Relaxed point defects in TlScSe2 (R-3m)

Each is one defect in a periodic cell, named by the atoms that it adds and removes. Nearby atoms may have rearranged, and its site needn't be the most stable one. Unless it was free, the lattice is the bulk crystal's, which may come from another functional.

Sc in place of one Se atom (Sc13Se23Tl12, charge +2, atomic moments summing to 0.8 μB), loosely relaxed in r2SCAN+rVV10:
48
Lattice="-7.8612 2.2693 -7.6651 -1.9653 -7.9427 -7.6651 -9.8265 1.1347 7.6651" pbc="T T T"
Se -11.593 -4.652 -12.69
Sc -9.597 -3.135 -11.742
Se -5.936 -5.706 -9.956
Se -11.697 -2.271 -10.029
Se -7.835 -2.256 -9.976
Sc -11.241 -4.833 -9.881
Tl -8.077 -4.638 -7.932
Tl -3.952 -4.642 -7.679
Tl -15.654 -4.528 -7.661
Tl -5.868 -1.204 -7.653
Tl -9.777 -1.165 -7.643
Tl -11.803 -4.486 -7.017
Se -7.84 -6.864 -5.367
Se -5.836 -3.421 -5.354
Se -11.901 -0.149 -5.425
Se -17.603 -3.434 -5.346
Se -13.756 -3.43 -5.255
Se -9.786 -3.431 -5.293
Se -7.782 -0.037 -5.323
Sc -9.944 0.8 -4.063
Sc -5.964 -5.65 -3.943
Sc -3.892 -2.244 -3.854
Sc -5.783 1.089 -3.905
Sc -13.721 -5.711 -3.753
Sc -9.764 -5.71 -3.801
Sc -11.793 -2.358 -3.754
Sc -15.705 -2.259 -3.76
Sc -7.78 -2.298 -3.824
Sc -13.785 1.078 -3.843
Se -11.724 2.213 -2.369
Se -11.75 -4.59 -2.274
Se -7.798 -4.575 -2.345
Se -9.786 -1.195 -2.336
Se -1.946 -1.17 -2.296
Se -5.84 -1.109 -2.333
Se -15.662 2.245 -2.268
Se -13.72 -1.174 -2.246
Tl -7.883 0.255 -0.316
Tl -11.72 0.05 -0.054
Tl -9.736 -3.375 0.013
Tl -6.011 -3.357 -0.016
Tl -3.872 0.005 0.029
Tl -17.656 3.382 -0.004
Se -11.735 -2.105 2.208
Se -13.701 1.152 2.311
Se -7.845 -2.28 2.375
Se -9.773 1.136 2.368
Sc -9.759 -1.096 3.875

Sc in place of one Se atom (Sc13Se23Tl12, charge +4, atomic moments summing to 0.5 μB), relaxed in r2SCAN+rVV10:
48
Lattice="-7.8612 2.2693 -7.6651 -1.9653 -7.9427 -7.6651 -9.8265 1.1347 7.6651" pbc="T T T"
Sc -9.786 -3.193 -11.641
Se -5.898 -5.677 -10.052
Se -7.863 -2.271 -10.052
Se -11.692 -2.214 -10.032
Tl -3.949 -4.7 -7.755
Tl -6.042 -1.068 -7.758
Tl -9.71 -0.984 -7.767
Tl -15.706 -4.471 -7.709
Tl -7.863 -4.537 -7.586
Tl -11.571 -4.046 -7.464
Se -13.719 -3.38 -5.4
Se -5.834 -3.368 -5.401
Se -11.848 -0.035 -5.445
Se -7.717 -6.805 -5.313
Se -3.826 -6.82 -5.269
Se -17.722 -3.425 -5.309
Se -9.749 -3.285 -5.311
Se -7.819 0.095 -5.27
Sc -9.981 1.044 -4.096
Sc -5.695 1.063 -3.976
Sc -13.696 -5.63 -3.895
Sc -9.729 -5.621 -3.898
Sc -15.749 -2.285 -3.888
Sc -11.831 -2.282 -3.857
Sc -3.857 -2.228 -3.854
Sc -13.783 1.105 -3.857
Sc -5.782 -5.581 -3.849
Sc -7.726 -2.216 -3.845
Se -11.736 -4.531 -2.407
Se -7.81 -4.51 -2.396
Se -13.809 -1.165 -2.392
Se -5.795 -1.077 -2.364
Se -1.868 -1.082 -2.428
Se -15.686 2.311 -2.408
Se -9.753 -0.988 -2.273
Se -11.629 2.257 -2.275
Sc -9.984 1.046 -0.627
Tl -11.722 -6.768 -0.05
Tl -5.907 -3.409 -0.115
Tl -3.737 0.025 -0.1
Tl -9.759 -3.425 -0.043
Tl -12.422 -0.366 0.034
Tl -7.325 -0.037 0.197
Se -9.783 1.16 2.073
Se -11.729 -2.218 2.237
Se -13.681 1.163 2.237
Se -7.815 -2.243 2.26
Sc -9.755 -1.107 3.768

Sc in place of one Se atom (Sc13Se23Tl12, charge -2, atomic moments summing to 0.8 μB), relaxed in r2SCAN+rVV10:
48
Lattice="-7.8612 2.2693 -7.6651 -1.9653 -7.9427 -7.6651 -9.8265 1.1347 7.6651" pbc="T T T"
Se -11.632 -4.628 -12.72
Sc -9.578 -3.198 -11.63
Se -11.738 -2.254 -10.11
Se -7.711 -2.156 -9.982
Se -5.855 -5.621 -9.929
Sc -11.347 -4.905 -9.869
Tl -8.725 -5.14 -9.131
Tl -9.764 -1.488 -7.723
Tl -3.918 -4.615 -7.601
Tl -15.573 -4.52 -7.629
Tl -7.933 2.216 -7.628
Tl -11.577 -4.451 -7.145
Se -17.556 -3.402 -5.389
Se -5.889 -3.447 -5.443
Se -11.868 -0.133 -5.428
Se -7.912 -6.812 -5.272
Se -7.768 -0.056 -5.341
Se -9.773 -3.481 -5.206
Se -13.735 -3.434 -5.223
Sc -9.901 0.813 -4.017
Sc -5.95 -5.639 -3.936
Sc -7.756 -2.331 -3.855
Sc -3.885 -2.296 -3.931
Sc -5.808 1.099 -3.875
Sc -11.781 -2.355 -3.758
Sc -15.643 -2.229 -3.774
Sc -13.77 1.112 -3.849
Sc -13.744 -5.708 -3.711
Sc -9.776 -5.698 -3.662
Se -9.78 -1.261 -2.379
Se -5.821 -1.185 -2.418
Se -11.835 2.213 -2.417
Se -7.757 -4.547 -2.285
Se -1.994 -1.182 -2.257
Se -11.756 -4.562 -2.185
Se -13.663 -1.146 -2.242
Se -15.664 2.255 -2.188
Tl -7.922 0.266 -0.251
Tl -11.371 0.219 -0.054
Tl -5.95 -3.273 0.01
Tl -15.606 -0.057 0.035
Tl -4.199 0.189 0.032
Tl -9.706 -3.319 0.054
Se -11.679 -2.127 2.237
Se -13.648 1.164 2.31
Se -7.836 -2.264 2.393
Se -9.746 1.199 2.512
Sc -9.769 -1.067 3.908

Sc in place of one Tl atom (Sc13Se24Tl11, charge +1, atomic moments summing to 0.7 μB), relaxed in r2SCAN+rVV10:
48
Lattice="-7.8612 2.2693 -7.6651 -1.9653 -7.9427 -7.6651 -9.8265 1.1347 7.6651" pbc="T T T"
Sc -9.816 -3.409 -11.63
Se -9.825 -5.674 -10.135
Se -11.792 -2.345 -10.068
Se -5.972 -5.646 -10.035
Se -7.874 -2.35 -10.034
Tl -11.764 -4.59 -7.667
Tl -7.911 -4.566 -7.69
Tl -9.876 -1.28 -7.679
Tl -5.842 -1.238 -7.664
Tl -15.58 -4.567 -7.645
Se -3.841 -6.855 -5.633
Se -17.731 -3.429 -5.615
Se -7.86 0.103 -5.632
Se -11.83 -0.017 -5.354
Se -7.941 -6.814 -5.258
Se -9.873 -3.471 -5.255
Se -13.693 -3.442 -5.264
Se -5.897 -3.408 -5.321
Sc -5.894 1.142 -3.963
Sc -9.803 1.152 -3.977
Sc -5.927 -5.679 -3.874
Sc -15.707 -2.261 -3.889
Sc -7.879 -2.304 -3.872
Sc -3.949 -2.283 -3.78
Sc -11.777 -2.232 -3.799
Sc -13.729 1.138 -3.793
Sc -13.761 -5.683 -3.703
Sc -9.851 -5.692 -3.693
Se -9.783 -1.07 -2.413
Se -5.961 -1.1 -2.403
Se -11.714 2.273 -2.409
Se -7.825 -4.523 -2.316
Se -13.757 -1.133 -2.348
Se -11.792 -4.649 -2.031
Se -1.918 -1.111 -2.046
Se -15.812 2.314 -2.037
Tl -5.896 -3.405 -0.008
Tl -13.812 -3.302 0.001
Tl -9.777 -3.265 0.017
Tl -11.747 0.024 0.017
Tl -7.891 0.048 0
Tl -4.076 0.03 -0.017
Se -11.781 -2.192 2.367
Se -7.862 -2.198 2.4
Se -13.682 1.105 2.37
Se -9.83 1.131 2.469
Sc -9.837 -1.134 3.963
Sc -9.83 1.133 7.64

Tl in place of one Se atom (Sc12Se23Tl13, charge +1, atomic moments summing to 1 μB), relaxed in r2SCAN+rVV10:
48
Lattice="-7.8612 2.2693 -7.6651 -1.9653 -7.9427 -7.6651 -9.8265 1.1347 7.6651" pbc="T T T"
Sc -9.842 -3.251 -11.653
Se -5.967 -5.696 -9.996
Se -7.917 -2.318 -9.994
Se -11.785 -2.25 -10.042
Tl -9.696 -5.597 -9.662
Tl -3.955 -4.558 -7.686
Tl -15.674 -4.513 -7.67
Tl -9.833 -1.162 -7.724
Tl -5.929 -1.142 -7.686
Tl -7.867 2.267 -7.657
Tl -11.833 -4.472 -7.556
Tl -7.832 -4.526 -7.364
Se -17.69 -3.404 -5.366
Se -11.88 -0.05 -5.395
Se -7.868 -6.825 -5.312
Se -3.913 -6.834 -5.327
Se -13.769 -3.387 -5.276
Se -9.844 -3.396 -5.312
Se -5.9 -3.403 -5.348
Se -7.878 0.036 -5.328
Sc -10.007 1.033 -4.019
Sc -5.775 1.047 -3.985
Sc -13.744 -5.667 -3.812
Sc -9.825 -5.67 -3.798
Sc -5.887 -5.671 -3.828
Sc -15.747 -2.282 -3.797
Sc -11.823 -2.291 -3.787
Sc -7.854 -2.255 -3.829
Sc -3.909 -2.252 -3.845
Sc -13.789 1.119 -3.787
Se -9.807 -1.063 -2.359
Se -5.877 -1.136 -2.372
Se -11.722 2.252 -2.358
Se -11.8 -4.535 -2.28
Se -7.855 -4.531 -2.327
Se -13.767 -1.14 -2.269
Se -1.975 -1.136 -2.314
Se -15.723 2.261 -2.281
Tl -5.932 -3.429 -0.066
Tl -11.717 0.047 -0.068
Tl -3.96 0.014 -0.057
Tl -9.781 -3.371 -0.004
Tl -7.824 -0.071 0.102
Se -11.771 -2.192 2.249
Se -13.683 1.12 2.248
Se -9.794 1.154 2.349
Se -7.854 -2.285 2.391
Sc -9.817 -1.123 3.854

Tl in place of one Se atom (Sc12Se23Tl13, charge +3), relaxed in r2SCAN+rVV10:
48
Lattice="-7.8612 2.2693 -7.6651 -1.9653 -7.9427 -7.6651 -9.8265 1.1347 7.6651" pbc="T T T"
Sc -9.814 -3.112 -11.766
Se -6.007 -5.696 -10.025
Se -7.934 -2.354 -10.03
Se -11.709 -2.31 -10.047
Tl -9.897 -5.679 -9.691
Tl -3.962 -4.572 -7.712
Tl -15.717 -4.515 -7.728
Tl -9.795 -1.133 -7.715
Tl -5.942 -1.143 -7.711
Tl -7.821 -4.515 -7.36
Tl -11.849 -4.502 -7.319
Se -11.931 -0.084 -5.451
Se -5.901 -3.406 -5.355
Se -7.846 -6.816 -5.317
Se -3.856 -6.85 -5.281
Se -17.732 -3.434 -5.327
Se -13.752 -3.411 -5.34
Se -9.827 -3.386 -5.316
Se -7.859 0.085 -5.276
Sc -10.088 0.981 -4.085
Sc -5.643 0.995 -4.086
Sc -13.735 -5.675 -3.801
Sc -9.798 -5.656 -3.792
Sc -5.858 -5.682 -3.832
Sc -15.764 -2.295 -3.836
Sc -11.82 -2.293 -3.8
Sc -3.916 -2.261 -3.828
Sc -7.847 -2.237 -3.829
Sc -13.785 1.118 -3.805
Se -5.886 -1.056 -2.376
Se -9.792 -1.046 -2.358
Se -11.692 2.252 -2.359
Se -11.804 -4.529 -2.3
Se -7.835 -4.527 -2.345
Se -13.793 -1.156 -2.311
Se -1.978 -1.142 -2.32
Se -15.715 2.251 -2.305
Tl -11.74 0.034 -0.177
Tl -9.8 -3.411 -0.066
Tl -5.93 -3.43 -0.12
Tl -3.914 0.026 -0.046
Tl -0.004 -0.009 -0.011
Tl -7.852 -0.063 0.33
Se -11.776 -2.119 2.193
Se -13.624 1.077 2.198
Se -7.862 -2.26 2.321
Se -9.804 1.147 2.365
Sc -9.816 -1.114 3.861

Tl in place of one Se atom (Sc12Se23Tl13, charge -1, atomic moments summing to 1.1 μB), relaxed in r2SCAN+rVV10:
48
Lattice="-7.8612 2.2693 -7.6651 -1.9653 -7.9427 -7.6651 -9.8265 1.1347 7.6651" pbc="T T T"
Sc -9.825 -3.354 -11.59
Se -11.781 -2.249 -10.061
Se -5.9 -5.723 -9.986
Se -7.909 -2.253 -9.99
Tl -9.856 -5.687 -9.687
Tl -15.643 -4.495 -7.66
Tl -11.84 -4.48 -7.705
Tl -3.959 -4.54 -7.675
Tl -9.846 -1.171 -7.687
Tl -5.918 -1.168 -7.674
Tl -7.862 -4.555 -7.631
Tl -19.634 -4.525 -7.649
Se -3.951 -6.802 -5.379
Se -17.651 -3.388 -5.369
Se -9.839 -3.412 -5.352
Se -11.849 -0.025 -5.39
Se -7.864 -0.005 -5.357
Se -7.879 -6.82 -5.347
Se -13.795 -3.393 -5.258
Se -5.869 -3.391 -5.334
Sc -5.907 -5.667 -3.863
Sc -7.858 -2.282 -3.861
Sc -3.893 -2.244 -3.883
Sc -9.894 1.102 -3.923
Sc -5.844 1.11 -3.904
Sc -13.737 -5.675 -3.822
Sc -9.828 -5.675 -3.834
Sc -15.743 -2.284 -3.757
Sc -11.809 -2.281 -3.832
Sc -13.773 1.126 -3.821
Se -9.841 -1.138 -2.39
Se -5.865 -1.14 -2.404
Se -11.795 2.266 -2.37
Se -11.781 -4.542 -2.304
Se -7.863 -4.538 -2.348
Se -13.742 -1.129 -2.277
Se -1.967 -1.134 -2.312
Se -15.721 2.279 -2.298
Tl -7.832 -0.12 -0.07
Tl -5.946 -3.417 0.01
Tl -9.74 -3.335 0.009
Tl -3.987 0.009 -0.024
Tl -11.682 0.058 -0.024
Se -11.761 -2.225 2.258
Se -9.798 1.148 2.341
Se -13.712 1.152 2.257
Se -7.866 -2.317 2.432
Sc -9.818 -1.12 3.846

Tl in place of one Se atom (Sc12Se23Tl13, charge -3), relaxed in r2SCAN+rVV10:
48
Lattice="-7.8612 2.2693 -7.6651 -1.9653 -7.9427 -7.6651 -9.8265 1.1347 7.6651" pbc="T T T"
Tl -9.808 -5.66 -15.297
Sc -9.829 -3.404 -11.45
Se -11.815 -2.196 -10.057
Se -5.836 -5.721 -10.003
Se -7.875 -2.196 -9.997
Tl -9.857 -5.696 -9.705
Tl -7.86 -4.552 -7.854
Tl -11.862 -4.501 -7.889
Tl -3.997 -4.529 -7.655
Tl -9.852 -1.263 -7.653
Tl -5.92 -1.214 -7.651
Tl -15.596 -4.494 -7.636
Tl -13.794 -1.166 -7.634
Se -3.939 -6.803 -5.357
Se -11.83 -0.017 -5.4
Se -7.859 -0.008 -5.364
Se -7.896 -6.8 -5.341
Se -17.667 -3.393 -5.312
Se -9.835 -3.435 -5.349
Se -5.867 -3.389 -5.327
Se -13.798 -3.391 -5.245
Sc -5.904 -5.669 -3.875
Sc -11.803 -2.284 -3.864
Sc -7.856 -2.276 -3.878
Sc -3.886 -2.242 -3.912
Sc -13.775 1.132 -3.854
Sc -13.737 -5.685 -3.828
Sc -9.836 -5.678 -3.805
Sc -15.727 -2.271 -3.755
Sc -9.843 1.124 -3.819
Sc -5.896 1.128 -3.789
Se -9.873 -1.193 -2.411
Se -5.844 -1.194 -2.391
Se -11.863 2.257 -2.403
Se -11.776 -4.541 -2.294
Se -7.851 -4.53 -2.349
Se -13.728 -1.12 -2.282
Se -1.972 -1.136 -2.305
Se -15.72 2.283 -2.288
Tl -7.871 -0.093 -0.227
Tl -9.726 -3.313 0.031
Tl -11.626 0.096 0.03
Tl -4.069 0.061 0.014
Se -11.749 -2.242 2.27
Se -13.713 1.159 2.266
Se -7.867 -2.31 2.423
Se -9.782 1.159 2.352
Sc -9.824 -1.112 3.841

Tl in place of one Se atom (Sc12Se23Tl13, charge +2, atomic moments summing to 0.5 μB), relaxed in r2SCAN+rVV10:
48
Lattice="-7.8612 2.2693 -7.6651 -1.9653 -7.9427 -7.6651 -9.8265 1.1347 7.6651" pbc="T T T"
Sc -9.829 -3.222 -11.784
Se -11.711 -2.332 -10.061
Se -6.031 -5.715 -10.027
Se -7.962 -2.371 -10.031
Tl -9.748 -5.528 -9.587
Tl -3.978 -4.557 -7.703
Tl -15.681 -4.519 -7.72
Tl -9.824 -1.156 -7.717
Tl -5.943 -1.167 -7.704
Tl -11.867 -4.511 -7.37
Tl -7.777 -4.507 -7.329
Se -3.917 -6.835 -5.371
Se -17.682 -3.413 -5.408
Se -11.896 -0.062 -5.422
Se -7.865 -6.82 -5.315
Se -13.773 -3.398 -5.3
Se -9.832 -3.399 -5.315
Se -5.876 -3.393 -5.31
Se -7.868 0.048 -5.334
Sc -10.022 1.03 -4.069
Sc -5.712 1.026 -4.093
Sc -13.74 -5.669 -3.807
Sc -9.817 -5.67 -3.796
Sc -5.868 -5.68 -3.836
Sc -15.77 -2.295 -3.816
Sc -11.821 -2.287 -3.795
Sc -3.906 -2.263 -3.819
Sc -7.849 -2.242 -3.832
Sc -13.784 1.112 -3.798
Se -5.894 -1.051 -2.396
Se -9.798 -1.043 -2.381
Se -11.693 2.251 -2.373
Se -11.808 -4.53 -2.291
Se -7.847 -4.531 -2.341
Se -13.78 -1.151 -2.292
Se -1.975 -1.144 -2.319
Se -15.718 2.246 -2.292
Tl -5.931 -3.421 -0.093
Tl -11.723 0.037 -0.148
Tl -9.783 -3.368 -0.049
Tl -3.954 0.013 -0.048
Tl -7.857 -0.07 0.22
Se -11.778 -2.152 2.211
Se -13.651 1.092 2.209
Se -7.859 -2.293 2.372
Se -9.811 1.139 2.361
Sc -9.812 -1.136 3.856
Tl -9.829 1.128 7.646

Tl in place of one Se atom (Sc12Se23Tl13, charge -2, atomic moments summing to 0.6 μB), relaxed in r2SCAN+rVV10:
48
Lattice="-7.8612 2.2693 -7.6651 -1.9653 -7.9427 -7.6651 -9.8265 1.1347 7.6651" pbc="T T T"
Tl -9.81 -5.658 -15.3
Sc -9.851 -3.372 -11.517
Se -11.827 -2.189 -10.096
Se -5.886 -5.719 -9.975
Se -7.898 -2.244 -9.97
Tl -9.848 -5.693 -9.697
Tl -11.88 -4.441 -7.865
Tl -7.946 -4.601 -7.652
Tl -3.943 -4.544 -7.675
Tl -9.88 -1.226 -7.69
Tl -5.911 -1.145 -7.674
Tl -15.586 -4.47 -7.64
Tl -13.797 -1.173 -7.632
Se -3.94 -6.813 -5.373
Se -5.891 -3.403 -5.396
Se -11.833 -0.019 -5.37
Se -7.871 0.002 -5.375
Se -7.896 -6.826 -5.338
Se -17.662 -3.39 -5.334
Se -9.857 -3.423 -5.343
Se -13.792 -3.382 -5.216
Sc -5.907 -5.668 -3.89
Sc -7.859 -2.28 -3.894
Sc -3.886 -2.242 -3.946
Sc -9.862 1.119 -3.859
Sc -5.875 1.096 -3.853
Sc -13.735 -5.674 -3.811
Sc -9.835 -5.678 -3.807
Sc -11.807 -2.274 -3.825
Sc -13.768 1.123 -3.819
Sc -15.736 -2.276 -3.736
Se -7.842 -4.526 -2.366
Se -9.839 -1.161 -2.398
Se -5.845 -1.207 -2.43
Se -11.824 2.272 -2.389
Se -11.776 -4.541 -2.281
Se -13.731 -1.12 -2.253
Se -1.981 -1.141 -2.317
Se -15.721 2.283 -2.278
Tl -7.825 -0.139 -0.197
Tl -9.694 -3.316 0.026
Tl -4.046 0.007 -0.03
Tl -11.617 0.101 0.028
Se -11.738 -2.238 2.25
Se -13.7 1.167 2.248
Se -9.786 1.155 2.364
Se -7.857 -2.311 2.453
Sc -9.816 -1.118 3.857

Se in place of one Sc atom (Sc22Se47Tl23, charge +1), relaxed in r2SCAN+rVV10:
92
Lattice="9.8265 10.212 0 11.7918 -2.2693 7.6651 11.7918 -4.5387 -7.6651" pbc="T T T"
Tl 11.797 -4.53 -7.64
Se 9.828 -3.404 -5.337
Se 13.756 -3.399 -5.336
Se 11.802 0.002 -5.338
Se 15.727 0.002 -5.336
Se 19.661 -0.011 -5.344
Se 17.687 3.4 -5.334
Se 21.616 3.405 -5.338
Sc 17.687 -5.67 -3.831
Sc 7.869 -2.267 -3.839
Sc 11.791 -2.268 -3.832
Sc 15.716 -2.264 -3.829
Sc 19.64 -2.269 -3.825
Sc 9.831 1.129 -3.843
Sc 13.774 1.13 -3.836
Sc 17.693 1.13 -3.832
Sc 21.618 1.131 -3.832
Sc 15.726 4.537 -3.832
Sc 19.653 4.537 -3.831
Sc 23.582 4.541 -3.834
Se 19.656 -4.551 -2.319
Se 15.725 -4.536 -2.331
Se 5.891 -1.136 -2.322
Se 9.821 -1.134 -2.329
Se 13.748 -1.126 -2.317
Se 17.686 -1.139 -2.327
Se 21.611 -1.137 -2.325
Se 7.873 2.269 -2.311
Se 11.814 2.254 -2.336
Se 15.741 2.278 -2.311
Se 19.655 2.264 -2.328
Se 23.582 2.269 -2.327
Se 27.505 2.283 -2.293
Se 13.764 5.673 -2.328
Se 17.684 5.679 -2.333
Se 21.619 5.672 -2.326
Tl 13.772 -3.403 -0.038
Tl 17.695 -3.395 -0.006
Tl 21.629 -3.401 0.001
Tl 25.546 -3.397 0.001
Tl 3.908 -0.015 0.026
Tl 7.853 -0.01 0.009
Tl 11.762 -0.017 -0.01
Tl 15.724 -0.005 -0.009
Tl 19.659 -0.009 -0.002
Tl 23.577 -0.003 -0.003
Tl 27.509 -0.012 0.007
Tl 5.896 3.408 0.01
Tl 9.858 3.422 0.015
Tl 13.768 3.416 -0.006
Tl 17.713 3.419 -0.026
Tl 21.615 3.392 -0.026
Tl 25.515 3.423 -0.023
Tl 29.515 3.384 0.023
Tl 7.848 6.805 0.042
Tl 11.804 6.814 0.035
Tl 15.724 6.807 0.001
Tl 19.642 6.805 -0.031
Se 15.731 -2.269 2.325
Se 19.658 -2.268 2.328
Se 5.879 1.127 2.315
Se 13.747 1.137 2.311
Se 17.687 1.141 2.319
Se 21.621 1.133 2.336
Se 25.549 1.145 2.322
Se 9.807 1.15 2.336
Se 11.799 4.539 2.33
Se 15.73 4.541 2.325
Se 27.523 4.526 2.295
Se 13.762 7.939 2.333
Se 17.683 7.942 2.331
Se 11.8 -2.322 2.353
Se 19.685 4.561 2.375
Se 23.542 4.56 2.365
Sc 9.816 -1.095 3.816
Sc 13.78 -1.097 3.825
Sc 17.692 -1.141 3.832
Sc 19.63 2.228 3.834
Sc 23.6 2.229 3.849
Sc 11.79 2.275 3.843
Sc 15.72 2.274 3.835
Sc 13.751 5.676 3.839
Sc 17.642 5.679 3.847
Se 21.619 5.669 3.834
Sc 25.594 5.667 3.824
Se 11.793 0 5.328
Se 15.724 -0.009 5.344
Se 13.755 3.405 5.336
Se 17.682 3.401 5.34
Se 21.611 3.456 5.31
Se 19.696 6.786 5.302
Se 23.552 6.785 5.292

Sc in place of one Tl atom (Sc24Se46Tl22, charge +2), relaxed in r2SCAN+rVV10:
92
Lattice="9.8265 10.212 0 11.7918 -2.2693 7.6651 11.7918 -4.5387 -7.6651" pbc="T T T"
Se 9.956 -3.468 -5.74
Se 13.644 -3.465 -5.74
Se 21.616 3.547 -5.71
Se 11.804 0.072 -5.405
Se 17.675 3.386 -5.373
Se 15.766 0.026 -5.327
Se 19.667 -0.049 -5.32
Sc 11.806 -2.256 -4.022
Sc 19.68 4.557 -3.999
Sc 23.583 4.559 -4.016
Sc 7.84 -2.241 -3.928
Sc 15.781 -2.238 -3.882
Sc 9.819 1.143 -3.871
Sc 21.627 1.124 -3.923
Sc 17.687 -5.672 -3.829
Sc 19.672 -2.284 -3.778
Sc 13.77 1.141 -3.838
Sc 17.724 1.149 -3.824
Sc 15.756 4.527 -3.83
Se 9.854 -1.195 -2.481
Se 13.736 -1.203 -2.451
Se 23.537 2.35 -2.472
Se 17.788 5.709 -2.453
Se 21.632 5.701 -2.528
Se 15.64 -4.517 -2.444
Se 19.731 2.342 -2.433
Se 5.972 -1.157 -2.342
Se 17.665 -1.133 -2.315
Se 21.613 -1.042 -2.322
Se 7.854 2.242 -2.337
Se 11.79 2.222 -2.315
Se 15.758 2.263 -2.298
Se 27.447 2.269 -2.329
Se 13.813 5.636 -2.28
Se 19.601 -4.53 -2.241
Tl 13.707 -3.407 0.012
Tl 17.588 -3.386 0.009
Tl 21.541 -3.234 0.002
Tl 25.643 -3.236 0.004
Tl 11.786 -0.069 0.022
Tl 4.122 0.006 0.006
Tl 7.945 -0.033 0.013
Tl 15.666 -0.041 0.024
Tl 27.497 0.009 0.006
Tl 19.64 0.072 -0.001
Tl 23.59 0.086 -0.014
Tl 9.819 3.32 0.019
Tl 13.769 3.331 0.002
Tl 5.913 3.397 0
Tl 17.744 3.443 -0.021
Tl 25.463 3.437 -0.01
Tl 29.288 3.4 0.009
Tl 21.624 3.473 -0.021
Tl 7.768 6.639 0.01
Tl 11.868 6.64 0.009
Tl 15.821 6.792 -0.007
Tl 19.702 6.812 -0.012
Se 13.81 7.935 2.248
Se 19.595 -2.231 2.286
Se 5.966 1.136 2.335
Se 17.651 1.142 2.304
Se 21.618 1.183 2.32
Se 25.555 1.163 2.344
Se 11.799 4.451 2.325
Se 15.742 4.536 2.318
Se 27.438 4.56 2.346
Se 13.678 1.064 2.439
Se 11.777 -2.295 2.535
Se 15.621 -2.305 2.459
Se 9.875 1.056 2.479
Se 19.673 4.608 2.456
Se 23.556 4.6 2.486
Se 17.77 7.922 2.452
Sc 17.654 -1.122 3.835
Sc 15.685 2.254 3.831
Sc 19.638 2.264 3.844
Sc 13.739 5.691 3.787
Sc 11.783 2.294 3.922
Sc 23.589 2.261 3.876
Sc 17.62 5.637 3.88
Sc 25.574 5.643 3.93
Sc 9.825 -1.152 4.019
Sc 13.732 -1.15 4
Sc 21.604 5.658 4.022
Se 17.644 3.38 5.332
Se 13.742 3.453 5.327
Se 15.734 0.018 5.379
Se 21.605 3.335 5.41
Se 11.795 -0.149 5.723
Se 23.456 6.872 5.743
Se 19.77 6.871 5.751
Sc 11.791 -2.271 7.632

One Tl vacancy (Sc23Se46Tl22, charge -1), relaxed in r2SCAN+rVV10:
91
Lattice="9.8265 10.212 0 11.7918 -2.2693 7.6651 11.7918 -4.5387 -7.6651" pbc="T T T"
Se 9.832 -3.414 -5.325
Se 13.742 -3.414 -5.333
Se 11.791 0.002 -5.338
Se 15.71 -0.002 -5.345
Se 19.648 0.008 -5.346
Se 17.678 3.402 -5.333
Se 21.611 3.418 -5.321
Sc 7.87 -2.278 -3.842
Sc 11.784 -2.284 -3.844
Sc 15.702 -2.282 -3.848
Sc 19.647 -2.265 -3.839
Sc 9.827 1.129 -3.833
Sc 13.753 1.131 -3.833
Sc 17.679 1.128 -3.837
Sc 21.62 1.149 -3.846
Sc 15.714 4.549 -3.835
Sc 19.653 4.541 -3.835
Sc 23.573 4.541 -3.841
Se 15.723 -4.54 -2.325
Se 19.652 -4.534 -2.337
Se 5.894 -1.133 -2.326
Se 9.823 -1.134 -2.32
Se 13.754 -1.136 -2.323
Se 17.68 -1.139 -2.331
Se 21.611 -1.14 -2.327
Se 7.865 2.271 -2.328
Se 11.791 2.275 -2.327
Se 15.715 2.273 -2.33
Se 19.644 2.26 -2.324
Se 23.588 2.265 -2.322
Se 27.521 2.274 -2.323
Se 13.745 5.678 -2.324
Se 17.678 5.672 -2.318
Se 21.614 5.671 -2.308
Tl 21.684 -3.512 -0.013
Tl 25.488 -3.509 -0.004
Tl 13.765 -3.408 -0.004
Tl 17.71 -3.417 -0.005
Tl 3.813 -0.003 -0.005
Tl 7.836 0.001 0.001
Tl 11.792 0.009 0.001
Tl 15.726 0.004 -0.003
Tl 19.659 -0.025 -0.008
Tl 23.581 -0.019 -0.009
Tl 27.52 -0.005 -0.003
Tl 5.889 3.41 0
Tl 9.829 3.424 0.007
Tl 13.75 3.431 0.007
Tl 17.683 3.402 0
Tl 21.619 3.397 -0.003
Tl 25.575 3.403 -0.004
Tl 29.597 3.408 0.002
Tl 15.7 6.822 0.003
Tl 19.646 6.812 0.001
Tl 7.922 6.913 0.005
Tl 11.726 6.918 0.007
Se 11.796 -2.267 2.305
Se 15.732 -2.267 2.315
Se 19.665 -2.273 2.322
Se 5.89 1.131 2.32
Se 9.822 1.14 2.319
Se 13.766 1.145 2.322
Se 17.695 1.132 2.328
Se 21.619 1.131 2.325
Se 25.545 1.134 2.326
Se 11.798 4.545 2.325
Se 15.73 4.544 2.329
Se 19.656 4.54 2.321
Se 23.587 4.539 2.317
Se 27.516 4.537 2.322
Se 13.758 7.939 2.335
Se 17.688 7.944 2.322
Sc 5.896 -1.135 3.831
Sc 9.838 -1.137 3.839
Sc 13.757 -1.135 3.832
Sc 17.696 -1.144 3.832
Sc 11.79 2.256 3.844
Sc 15.731 2.277 3.836
Sc 19.657 2.274 3.831
Sc 23.583 2.276 3.831
Sc 13.763 5.67 3.837
Sc 17.709 5.686 3.846
Sc 21.626 5.688 3.842
Sc 25.54 5.684 3.839
Se 11.799 -0.013 5.319
Se 15.731 0.003 5.33
Se 13.761 3.397 5.343
Se 17.7 3.407 5.343
Se 21.618 3.403 5.336
Se 19.669 6.819 5.33
Se 23.578 6.819 5.322
